Crystal record: Ag2PtF4 (Cmce)

Ag2PtF4 was modelled from Ag2PdF4 (Cmce; itself a constructed crystal) by replacing Pd by Pt.

How was it computed?
PBEsol: plane-wave DFT (VASP), gave the structure
G0W0@r2SCAN: many-body GW (VASP), at the PBEsol geometry
PBEsol0: hybrid DFT (VASP), at the PBEsol geometry

Computing times, on virtual CPUs of a shared Intel Xeon server
Method | k-points | One run
PBEsol (VASP) | 4×4×4 | not given
PBEsol0 (VASP) | 2×2×2 | not given
HSE06 (Quantum ESPRESSO) | 2×2×2 | 6.7 min on 16 CPUs
G0W0@r2SCAN (VASP) | 2×2×2 | not given
evGW0@r2SCAN (VASP) | 2×2×2 | not given
One run is the wall time to compute the 14-atom cell from scratch, at fixed geometry with those k-points, plus any analysis of its bands, orbitals and charges, which differs between methods.

The cell's proportions changed by 75% as it relaxed. A machine-learned potential finds that this structure, once disturbed, distorts and gains at least 32 meV per atom. The G0W0@r2SCAN gap is rough, as its basis and k-mesh aren't fully converged. Spin-orbit coupling is left out of the properties listed below, though the crystal holds Pt. PBEsol0 is a global hybrid on PBEsol.

Where are the atoms?
The crystal is orthorhombic (Cmce). Its primitive cell in POSCAR format:
Ag2PtF4
1.0
3.2984 -4.3221 0
3.2984 4.3221 0
0 0 7.9723
F Pt Ag
8 2 4
Direct
0.2992 0.2992 0
0.7008 0.7008 0
0.2008 0.2008 0.5
0.7992 0.7992 0.5
0.82 0.18 0.8481
0.18 0.82 0.1519
0.68 0.32 0.3481
0.32 0.68 0.6519
0 0 0
0.5 0.5 0.5
0.1016 0.3984 0.25
0.8984 0.6016 0.75
0.3984 0.1016 0.75
0.6016 0.8984 0.25

What does the calculation predict?
Property | Method and value
Band gap (eV) | PBEsol gives 1.29, G0W0@r2SCAN gives 3.35, PBEsol0 gives 3.80
Formation energy (eV/atom) | PBEsol gives −0.918
Volume per atom (Å³) | PBEsol gives 16.24

In PBEsol the gap is nearly direct; the valence edge is mainly Pt d, Ag d and F p; the conduction edge is mainly Pt d and Ag s. The self-consistent evGW0@r2SCAN in the program VASP gives a band gap of 3.70 eV. TASK in the program GPAW has no result, as it didn't converge within the allowed steps. r2SCAN in the program VASP has no result, as its relaxation didn't settle in 14 steps.